Relaxed crystal structures

Ba2HoOsO6 (Fm-3m), relaxed in r2SCAN:
{"group": "Fm-3m", "cell": {"a": 8.349}, "sites": [["Ba", "8c", 0.25, 0.25, 0.25], ["Ho", "4a", 0, 0, 0], ["Os", "4b", 0.5, 0.5, 0.5], ["O", "24e", 0.2646, 0, 0]]}

Ba2TaMoO6 (P63/mmc), no spin, relaxed in r2SCAN:
{"group": "P6_3/mmc", "cell": {"a": 5.814, "c": 18.824}, "sites": [["Ba", "2a", 0, 0, 0], ["Ba", "4f", "1/3", "2/3", 0.138], ["Ba", "2d", "2/3", "1/3", 0.25], ["Ta", "4f", "2/3", "1/3", 0.0625], ["Mo", "4e", 0, 0, 0.184], ["O", "6g", 0.5, 0, 0], ["O", "12k", 0.8295, 0.659, 0.1221], ["O", "6h", 0.1623, 0.3246, 0.25]]}

Ba2TaMoO6 (R-3m), relaxed in r2SCAN:
{"group": "R-3m", "cell": {"a": 5.793, "c": 28.503}, "sites": [["Ba", "3a", 0, 0, 0], ["Ba", "3b", 0, 0, 0.5], ["Ba", "6c", 0, 0, 0.2455], ["Ta", "6c", 0, 0, 0.376], ["Mo", "6c", 0, 0, 0.1256], ["O", "9e", 0.5, 0, 0], ["O", "9d", 0.5, 0, 0.5], ["O", "18h", 0.4949, 0.5051, 0.2529]]}
